Relaxed structures: P63/mmc Be(0001) on P31c Si3N4(10-10)

20 cells of Be(0001) on 2 of Si3N4(10-10), with [10-10] along [1-210]; the film is strained by −0.7% and −1.1% in the plane and +0.1% along its normal. The learned potential PET-MAD placed the film on the substrate, for up to three pairs of terminations. DFT then relaxed up to 6 Å on each side of the interface, with the rest of the substrate held and the rest of the film rigid, and the same atoms of each slab alone.

The interface (Be120N96Si72), relaxed in r2SCAN+rVV10:
288
Lattice="0 7.7442 0 -11.2272 0 0 0 0 43.2" pbc="T T F"
Si -5.657 0.753 6.527
Si -0.044 0.753 6.527
N -9.63 1.053 6.669
N -4.016 1.053 6.669
N -9.039 3.832 6.804
N -3.425 3.832 6.804
N -6.952 1.631 7
N -1.338 1.631 7
N -11.148 6.882 7.019
N -5.534 6.882 7.019
Si -8.588 2.337 7.151
Si -2.974 2.337 7.151
N -8.276 6.314 7.376
N -2.663 6.314 7.376
Si -9.547 7.311 7.63
Si -3.933 7.311 7.63
Si -8.569 4.718 8.119
Si -2.955 4.718 8.119
Si -6.773 6.425 8.138
Si -1.159 6.425 8.138
Si -6.821 1.581 8.818
Si -1.208 1.581 8.818
N -6.881 4.861 8.815
N -1.267 4.861 8.815
N -8.334 2.305 8.969
N -2.721 2.305 8.969
N -11.06 2.429 9.306
N -5.447 2.429 9.306
N -9.642 7.73 9.299
N -6.766 7.704 9.313
N -4.028 7.73 9.299
N -1.152 7.704 9.313
N -9.76 4.974 9.433
N -4.146 4.974 9.433
Si -5.645 4.106 9.744
Si -0.031 4.106 9.744
Si -9.627 1.611 9.831
Si -4.014 1.611 9.831
Si -9.611 6.413 10.383
Si -3.997 6.413 10.383
Si -6.785 7.4 10.985
Si -1.172 7.4 10.985
N -11.004 6.506 11.404
N -8.209 6.502 11.381
N -5.39 6.506 11.404
N -2.595 6.502 11.381
N -5.929 3.872 11.476
N -0.316 3.872 11.476
N -9.697 1.687 11.552
N -4.083 1.687 11.552
N -6.89 1.158 11.857
N -1.277 1.158 11.857
Si -5.615 2.301 12.127
Si -0.001 2.301 12.127
Si -5.615 5.221 12.511
Si -0.001 5.221 12.511
Si -8.422 1.349 12.677
Si -2.808 1.349 12.677
Si -8.422 6.173 13.061
Si -2.808 6.173 13.061
N -9.697 5.03 13.332
N -4.083 5.03 13.332
N -6.89 5.559 13.637
N -1.277 5.559 13.637
N -8.736 0 13.712
N -3.123 0 13.712
N -8.203 2.628 13.835
N -2.589 2.628 13.835
N -11.009 2.664 13.814
N -5.396 2.664 13.814
Si -9.587 3.558 14.248
Si -3.973 3.558 14.248
Si -6.78 2.557 14.826
Si -1.166 2.557 14.826
Si -8.422 0.222 15.398
Si -2.808 0.222 15.398
Si -6.78 5.501 15.369
Si -1.166 5.501 15.369
N -6.89 1.028 15.642
N -1.277 1.028 15.642
N -9.584 3.872 15.947
N -6.777 3.872 15.947
N -3.97 3.872 15.947
N -1.163 3.872 15.947
N -8.203 6.324 15.927
N -2.589 6.324 15.927
N -11.009 6.324 15.969
N -5.396 6.324 15.969
N -9.697 1.028 16.253
N -4.083 1.028 16.253
Si -5.615 0.222 16.497
Si -0.001 0.222 16.497
Si -9.587 5.501 16.526
Si -3.973 5.501 16.526
Si -9.587 2.557 17.069
Si -3.973 2.557 17.069
Si -6.78 3.558 17.647
Si -1.166 3.558 17.647
N -11.009 2.628 18.06
N -5.396 2.628 18.06
N -8.203 2.664 18.081
N -2.589 2.664 18.081
N -5.929 0 18.183
N -0.316 0 18.183
N -9.697 5.559 18.258
N -4.083 5.559 18.258
N -6.89 5.03 18.564
N -1.277 5.03 18.564
Si -5.615 6.173 18.834
Si -0.001 6.173 18.834
Si -5.615 1.349 19.218
Si -0.001 1.349 19.218
Si -8.422 5.221 19.384
Si -2.808 5.221 19.384
Si -8.422 2.301 19.768
Si -2.808 2.301 19.768
N -9.697 1.158 20.038
N -4.083 1.158 20.038
N -6.89 1.689 20.341
N -1.277 1.698 20.333
N -8.714 3.877 20.433
N -3.121 3.882 20.438
N -11.003 6.511 20.515
N -8.191 6.5 20.537
N -5.388 6.52 20.522
N -2.586 6.495 20.541
Si -9.587 7.421 20.938
Si -3.969 7.423 20.956
Si -6.773 6.44 21.536
Si -1.162 6.422 21.529
Si -6.779 1.657 22.073
Si -1.172 1.657 22.065
Si -8.41 4.112 22.126
Si -2.815 4.112 22.138
N -6.892 4.947 22.432
N -1.284 4.925 22.416
N -9.611 0.003 22.61
N -6.743 0.024 22.637
N -1.172 0.016 22.604
N -11.015 2.497 22.645
N -8.205 2.46 22.644
N -2.604 2.459 22.622
N -5.412 2.514 22.668
N -3.972 7.74 22.651
N -9.663 4.915 23.002
N -4.06 4.896 23.102
Si -9.618 1.628 23.171
Si -4.01 1.647 23.172
Si -11.208 4.117 23.28
Si -5.641 4.123 23.337
Si -9.623 6.461 23.793
Si -3.989 6.469 23.854
Si -6.733 7.382 24.319
Si -1.107 7.452 24.29
N -11.057 6.47 24.709
N -5.373 6.538 24.838
N -8.306 6.868 24.826
N -9.732 1.579 24.916
N -4.124 1.68 24.913
N -6.116 3.8 24.979
N -0.213 3.869 24.976
N -2.668 6.883 24.953
N -1.26 1.214 25.115
N -6.832 1.037 25.391
Si -11.206 2.299 25.581
Si -5.615 2.292 25.629
Si -2.843 0.876 25.741
Be -0.214 5.265 25.712
Si -8.551 0.638 25.755
Be -6.947 4.486 26.141
Be -5.253 6.396 26.441
Be -2.719 6.252 26.602
Be -6.418 0.599 27.192
Be -7.485 6.285 27.638
Be -4.12 0.43 27.739
Be -9.717 2.434 27.709
Be -7.544 2.512 27.734
Be -2.945 2.494 27.745
Be -8.513 4.379 27.745
Be -1.818 4.436 27.664
Be -3.99 4.539 27.693
Be -9.732 6.417 27.73
Be -0.714 6.353 27.75
Be -10.881 0.515 27.764
Be -1.931 0.498 27.827
Be -0.722 2.419 27.797
Be -5.253 2.478 27.818
Be -8.599 0.517 27.878
Be -5.216 1.131 29.542
Be -7.424 1.194 29.507
Be -0.783 1.162 29.545
Be -4.126 3.154 29.495
Be -1.852 3.166 29.524
Be -5.229 5.042 29.522
Be -9.694 5.057 29.516
Be -8.544 6.963 29.55
Be -6.314 6.952 29.478
Be -3.017 1.14 29.572
Be -9.723 1.169 29.557
Be -10.84 3.119 29.559
Be -6.379 3.139 29.552
Be -8.608 3.154 29.554
Be -2.983 5.046 29.591
Be -7.452 5.072 29.597
Be -0.758 5.062 29.567
Be -10.857 6.933 29.551
Be -4.093 6.92 29.567
Be -1.897 6.948 29.563
Be -10.847 0.531 31.345
Be -6.359 0.531 31.302
Be -2.985 2.476 31.348
Be -10.845 4.419 31.321
Be -6.347 4.408 31.337
Be -5.232 6.338 31.349
Be -2.981 6.336 31.34
Be -9.706 6.357 31.347
Be -8.59 0.535 31.374
Be -4.105 0.534 31.372
Be -1.869 0.532 31.367
Be -9.713 2.471 31.354
Be -7.478 2.473 31.359
Be -5.228 2.468 31.371
Be -0.748 2.472 31.37
Be -8.588 4.413 31.377
Be -4.107 4.396 31.385
Be -1.864 4.399 31.375
Be -7.479 6.348 31.38
Be -0.739 6.348 31.389
Be -9.721 1.174 33.159
Be -7.475 1.174 33.159
Be -5.23 1.174 33.159
Be -2.984 1.174 33.159
Be -0.739 1.174 33.159
Be -10.843 3.11 33.159
Be -8.598 3.11 33.159
Be -6.353 3.11 33.159
Be -4.107 3.11 33.159
Be -1.862 3.11 33.159
Be -9.721 5.046 33.159
Be -7.475 5.046 33.159
Be -5.23 5.046 33.159
Be -2.984 5.046 33.159
Be -0.739 5.046 33.159
Be -10.843 6.982 33.159
Be -8.598 6.982 33.159
Be -6.353 6.982 33.159
Be -4.107 6.982 33.159
Be -1.862 6.982 33.159
Be -10.845 0.533 34.945
Be -8.599 0.533 34.945
Be -6.354 0.533 34.945
Be -4.109 0.533 34.945
Be -1.863 0.533 34.945
Be -9.722 2.469 34.945
Be -7.477 2.469 34.945
Be -5.231 2.469 34.945
Be -2.986 2.469 34.945
Be -0.74 2.469 34.945
Be -10.845 4.405 34.945
Be -8.599 4.405 34.945
Be -6.354 4.405 34.945
Be -4.109 4.405 34.945
Be -1.863 4.405 34.945
Be -9.722 6.341 34.945
Be -7.477 6.341 34.945
Be -5.231 6.341 34.945
Be -2.986 6.341 34.945
Be -0.74 6.341 34.945
Be -9.721 1.176 36.778
Be -7.476 1.176 36.778
Be -5.23 1.176 36.778
Be -2.985 1.176 36.778
Be -0.74 1.176 36.778
Be -10.844 3.112 36.778
Be -8.598 3.112 36.778
Be -6.353 3.112 36.778
Be -4.108 3.112 36.778
Be -1.862 3.112 36.778
Be -9.721 5.048 36.778
Be -7.476 5.048 36.778
Be -5.23 5.048 36.778
Be -2.985 5.048 36.778
Be -0.74 5.048 36.778
Be -10.844 6.984 36.778
Be -8.598 6.984 36.778
Be -6.353 6.984 36.778
Be -4.108 6.984 36.778
Be -1.862 6.984 36.778

The strained slab of P63/mmc Be(0001) alone (Be120), relaxed in r2SCAN+rVV10:
120
Lattice="0 7.7442 0 -11.2272 0 0 0 0 22.4" pbc="T T F"
Be -10.883 0.577 6.655
Be -8.637 0.577 6.655
Be -6.392 0.577 6.655
Be -4.147 0.577 6.655
Be -1.901 0.577 6.655
Be -9.76 2.513 6.655
Be -7.515 2.513 6.655
Be -5.269 2.513 6.655
Be -3.024 2.513 6.655
Be -0.778 2.513 6.655
Be -10.883 4.449 6.655
Be -8.637 4.449 6.655
Be -6.392 4.449 6.655
Be -4.147 4.449 6.655
Be -1.901 4.449 6.655
Be -9.76 6.385 6.655
Be -7.515 6.385 6.655
Be -5.269 6.385 6.655
Be -3.024 6.385 6.655
Be -0.778 6.385 6.655
Be -9.76 1.183 8.481
Be -7.515 1.183 8.481
Be -5.269 1.183 8.481
Be -3.024 1.183 8.481
Be -0.778 1.183 8.481
Be -10.883 3.119 8.481
Be -8.637 3.119 8.481
Be -6.392 3.119 8.481
Be -4.147 3.119 8.481
Be -1.901 3.119 8.481
Be -9.76 5.055 8.481
Be -7.515 5.055 8.481
Be -5.269 5.055 8.481
Be -3.024 5.055 8.481
Be -0.778 5.055 8.481
Be -10.883 6.991 8.481
Be -8.637 6.991 8.481
Be -6.392 6.991 8.481
Be -4.147 6.991 8.481
Be -1.901 6.991 8.481
Be -10.883 0.555 10.285
Be -8.638 0.555 10.285
Be -6.392 0.555 10.285
Be -4.147 0.555 10.285
Be -1.901 0.555 10.285
Be -9.76 2.491 10.285
Be -7.515 2.491 10.285
Be -5.269 2.491 10.285
Be -3.024 2.491 10.285
Be -0.779 2.491 10.285
Be -10.883 4.427 10.285
Be -8.638 4.427 10.285
Be -6.392 4.427 10.285
Be -4.147 4.427 10.285
Be -1.901 4.427 10.285
Be -9.76 6.363 10.285
Be -7.515 6.363 10.285
Be -5.269 6.363 10.285
Be -3.024 6.363 10.285
Be -0.779 6.363 10.285
Be -9.76 1.189 12.089
Be -7.515 1.189 12.089
Be -5.269 1.189 12.089
Be -3.024 1.189 12.089
Be -0.779 1.189 12.089
Be -10.883 3.125 12.089
Be -8.638 3.125 12.089
Be -6.392 3.125 12.089
Be -4.147 3.125 12.089
Be -1.901 3.125 12.089
Be -9.76 5.061 12.089
Be -7.515 5.061 12.089
Be -5.269 5.061 12.089
Be -3.024 5.061 12.089
Be -0.779 5.061 12.089
Be -10.883 6.997 12.089
Be -8.638 6.997 12.089
Be -6.392 6.997 12.089
Be -4.147 6.997 12.089
Be -1.901 6.997 12.089
Be -10.885 0.549 13.875
Be -8.639 0.549 13.875
Be -6.394 0.549 13.875
Be -4.148 0.549 13.875
Be -1.903 0.549 13.875
Be -9.762 2.485 13.875
Be -7.516 2.485 13.875
Be -5.271 2.485 13.875
Be -3.026 2.485 13.875
Be -0.78 2.485 13.875
Be -10.885 4.421 13.875
Be -8.639 4.421 13.875
Be -6.394 4.421 13.875
Be -4.148 4.421 13.875
Be -1.903 4.421 13.875
Be -9.762 6.357 13.875
Be -7.516 6.357 13.875
Be -5.271 6.357 13.875
Be -3.026 6.357 13.875
Be -0.78 6.357 13.875
Be -9.761 1.191 15.708
Be -7.516 1.191 15.708
Be -5.27 1.191 15.708
Be -3.025 1.191 15.708
Be -0.779 1.191 15.708
Be -10.884 3.127 15.708
Be -8.638 3.127 15.708
Be -6.393 3.127 15.708
Be -4.147 3.127 15.708
Be -1.902 3.127 15.708
Be -9.761 5.063 15.708
Be -7.516 5.063 15.708
Be -5.27 5.063 15.708
Be -3.025 5.063 15.708
Be -0.779 5.063 15.708
Be -10.884 6.999 15.708
Be -8.638 6.999 15.708
Be -6.393 6.999 15.708
Be -4.147 6.999 15.708
Be -1.902 6.999 15.708

The interface (Be120N96Si72), relaxed in r2SCAN+rVV10:
288
Lattice="0 7.7442 0 -11.2272 0 0 0 0 44.8" pbc="T T F"
N -10.384 6.242 7.159
N -4.771 6.242 7.159
N -9.709 1.291 7.342
N -4.096 1.291 7.342
N -8.443 3.973 7.74
N -2.829 3.973 7.74
Si -10.549 0.008 7.85
Si -4.936 0.008 7.85
Si -9.388 5.329 8.042
Si -3.775 5.329 8.042
Si -9.474 2.566 8.351
Si -3.86 2.566 8.351
Si -7.068 3.574 9.009
Si -1.454 3.574 9.009
N -11.09 2.799 9.247
N -5.476 2.799 9.247
N -5.782 0 9.392
N -0.168 0 9.392
N -8.212 2.407 9.549
N -2.599 2.407 9.549
N -9.683 5.553 9.715
N -4.07 5.553 9.715
N -6.954 5.07 9.914
N -1.34 5.07 9.914
Si -5.631 6.179 10.169
Si -0.017 6.179 10.169
Si -5.647 1.431 10.437
Si -0.034 1.431 10.437
Si -8.431 5.232 10.832
Si -2.817 5.232 10.832
Si -8.442 2.238 11.199
Si -2.828 2.238 11.199
N -9.784 1.181 11.411
N -4.171 1.181 11.411
N -6.88 1.651 11.698
N -1.266 1.651 11.698
N -8.733 3.848 11.803
N -3.12 3.848 11.803
N -11.046 6.541 11.857
N -5.433 6.541 11.857
N -8.233 6.516 11.952
N -2.62 6.516 11.952
Si -9.64 7.454 12.313
Si -4.027 7.454 12.313
Si -6.78 6.429 12.899
Si -1.166 6.429 12.899
Si -6.78 1.629 13.442
Si -1.166 1.629 13.442
Si -8.422 4.094 13.471
Si -2.808 4.094 13.471
N -6.89 4.9 13.715
N -1.277 4.9 13.715
N -9.584 0 14.02
N -6.777 0 14.02
N -3.97 0 14.02
N -1.163 0 14.02
N -11.009 2.452 14.041
N -8.203 2.452 13.999
N -5.396 2.452 14.041
N -2.589 2.452 13.999
N -9.697 4.9 14.325
N -4.083 4.9 14.325
Si -9.587 1.629 14.598
Si -3.973 1.629 14.598
Si -5.615 4.094 14.57
Si -0.001 4.094 14.57
Si -9.587 6.429 15.142
Si -3.973 6.429 15.142
Si -6.78 7.431 15.72
Si -1.166 7.431 15.72
N -11.009 6.5 16.133
N -5.396 6.5 16.133
N -8.203 6.536 16.154
N -2.589 6.536 16.154
N -9.697 1.687 16.331
N -4.083 1.687 16.331
N -5.929 3.872 16.256
N -0.316 3.872 16.256
N -6.89 1.158 16.636
N -1.277 1.158 16.636
Si -5.615 2.301 16.907
Si -0.001 2.301 16.907
Si -5.615 5.221 17.291
Si -0.001 5.221 17.291
Si -8.422 1.349 17.456
Si -2.808 1.349 17.456
Si -8.422 6.173 17.84
Si -2.808 6.173 17.84
N -9.697 5.03 18.111
N -4.083 5.03 18.111
N -6.89 5.559 18.416
N -1.277 5.559 18.416
N -8.736 0 18.491
N -3.123 0 18.491
N -8.203 2.628 18.614
N -2.589 2.628 18.614
N -11.009 2.664 18.593
N -5.396 2.664 18.593
Si -9.587 3.558 19.027
Si -3.973 3.558 19.027
Si -6.78 2.557 19.605
Si -1.166 2.557 19.605
Si -6.78 5.501 20.149
Si -1.166 5.501 20.149
Si -8.422 0.222 20.177
Si -2.808 0.222 20.177
N -6.89 1.028 20.422
N -1.277 1.028 20.422
N -9.584 3.872 20.727
N -6.777 3.872 20.727
N -3.97 3.872 20.727
N -1.163 3.872 20.727
N -11.009 6.324 20.748
N -8.203 6.324 20.706
N -5.396 6.324 20.748
N -2.589 6.324 20.706
N -9.697 1.028 21.032
N -4.083 1.028 21.032
Si -5.615 0.222 21.276
Si -0.001 0.222 21.276
Si -9.587 5.501 21.305
Si -3.973 5.501 21.305
Si -3.962 2.561 21.831
Si -9.58 2.557 21.855
Si -6.79 3.565 22.429
Si -1.144 3.576 22.431
N -5.393 2.635 22.793
N -2.571 2.69 22.839
N -10.994 2.639 22.854
N -8.201 2.654 22.879
N -5.966 7.718 22.937
N -0.289 0.02 22.985
N -4.114 5.532 23.033
N -9.713 5.546 23.053
N -6.914 5.03 23.356
N -1.288 5.033 23.378
Si -5.635 6.166 23.623
Si -0.001 6.191 23.65
Si -5.581 1.334 23.902
Si -11.185 1.371 24.032
Si -2.858 5.178 24.16
Si -8.433 5.269 24.198
Si -2.798 2.259 24.491
N -4.011 1.057 24.588
Si -8.38 2.291 24.575
N -9.694 1.202 24.921
N -6.792 1.716 25.07
N -1.256 1.743 25.143
N -3.2 3.799 25.2
N -8.684 3.88 25.244
N -2.671 6.425 25.326
N -5.437 6.517 25.319
N -8.233 6.626 25.266
N -11.036 6.549 25.352
Si -4.012 7.476 25.769
Si -9.622 7.467 25.932
Si -1.233 6.32 26.281
Si -6.849 6.553 26.298
Si -6.245 1.704 26.724
Si -1.147 1.557 26.872
Si -8.411 3.972 26.937
Si -2.905 4.072 26.875
N -1.312 4.807 27.16
N -1.554 7.64 27.333
N -7.296 5.277 27.352
N -6.491 0.075 27.48
Be -4.125 1.439 27.489
N -2.681 2.369 27.547
N -7.595 2.533 27.473
Be -5.08 7.228 28.318
Be -0.525 3.819 28.372
Be -2.886 7.336 28.38
Be -9.672 7.546 28.358
Be -8.643 1.739 28.522
Be -10.828 1.82 28.567
Be -4.021 5.314 28.572
Be -8.469 5.532 28.616
Be -9.699 3.759 28.729
Be -6.243 5.254 28.661
Be -1.82 5.402 28.721
Be -0.627 7.507 28.708
Be -10.671 5.663 28.768
Be -7.418 7.538 28.811
Be -7.22 3.334 28.884
Be -5.124 3.451 28.873
Be -5.724 1.382 29.022
Be -1.823 1.868 28.994
Be -3.017 3.463 28.978
Be -4.058 0.472 30.203
Be -10.775 0.439 30.384
Be -8.496 0.413 30.432
Be -9.602 2.369 30.427
Be -10.757 4.333 30.44
Be -5.161 6.164 30.38
Be -2.94 6.181 30.39
Be -0.693 6.2 30.444
Be -1.836 0.416 30.499
Be -8.453 4.227 30.468
Be -6.263 4.179 30.529
Be -1.774 4.184 30.484
Be -9.551 6.219 30.454
Be -7.335 6.155 30.503
Be -6.254 0.324 30.638
Be -7.327 2.193 30.593
Be -0.61 2.356 30.551
Be -4.038 4.215 30.581
Be -5.114 2.316 30.685
Be -2.9 2.314 30.701
Be -9.634 7.494 32.241
Be -4.003 1.641 32.342
Be -10.729 1.68 32.28
Be -8.51 1.672 32.305
Be -1.738 1.672 32.345
Be -9.624 3.625 32.278
Be -7.386 3.591 32.312
Be -5.139 3.607 32.345
Be -2.88 3.622 32.344
Be -0.628 3.64 32.265
Be -8.501 5.534 32.274
Be -6.247 5.546 32.289
Be -10.753 5.577 32.271
Be -4.017 5.558 32.289
Be -1.785 5.573 32.265
Be -7.393 7.465 32.313
Be -5.115 7.454 32.3
Be -2.905 7.476 32.266
Be -0.655 7.495 32.274
Be -6.261 1.648 32.369
Be -10.748 0.375 34.098
Be -8.502 0.375 34.098
Be -6.257 0.375 34.098
Be -4.012 0.375 34.098
Be -1.766 0.375 34.098
Be -9.625 2.311 34.098
Be -7.38 2.311 34.098
Be -5.134 2.311 34.098
Be -2.889 2.311 34.098
Be -0.643 2.311 34.098
Be -10.748 4.247 34.098
Be -8.502 4.247 34.098
Be -6.257 4.247 34.098
Be -4.012 4.247 34.098
Be -1.766 4.247 34.098
Be -9.625 6.184 34.098
Be -7.38 6.184 34.098
Be -5.134 6.184 34.098
Be -2.889 6.184 34.098
Be -0.643 6.184 34.098
Be -10.749 1.671 35.885
Be -8.504 1.671 35.885
Be -6.259 1.671 35.885
Be -4.013 1.671 35.885
Be -1.768 1.671 35.885
Be -9.627 3.607 35.885
Be -7.381 3.607 35.885
Be -5.136 3.607 35.885
Be -2.89 3.607 35.885
Be -0.645 3.607 35.885
Be -10.749 5.543 35.885
Be -8.504 5.543 35.885
Be -6.259 5.543 35.885
Be -4.013 5.543 35.885
Be -1.768 5.543 35.885
Be -9.627 7.479 35.885
Be -7.381 7.479 35.885
Be -5.136 7.479 35.885
Be -2.89 7.479 35.885
Be -0.645 7.479 35.885
Be -10.748 0.378 37.718
Be -8.503 0.378 37.718
Be -6.258 0.378 37.718
Be -4.012 0.378 37.718
Be -1.767 0.378 37.718
Be -9.626 2.314 37.718
Be -7.38 2.314 37.718
Be -5.135 2.314 37.718
Be -2.889 2.314 37.718
Be -0.644 2.314 37.718
Be -10.748 4.25 37.718
Be -8.503 4.25 37.718
Be -6.258 4.25 37.718
Be -4.012 4.25 37.718
Be -1.767 4.25 37.718
Be -9.626 6.186 37.718
Be -7.38 6.186 37.718
Be -5.135 6.186 37.718
Be -2.889 6.186 37.718
Be -0.644 6.186 37.718
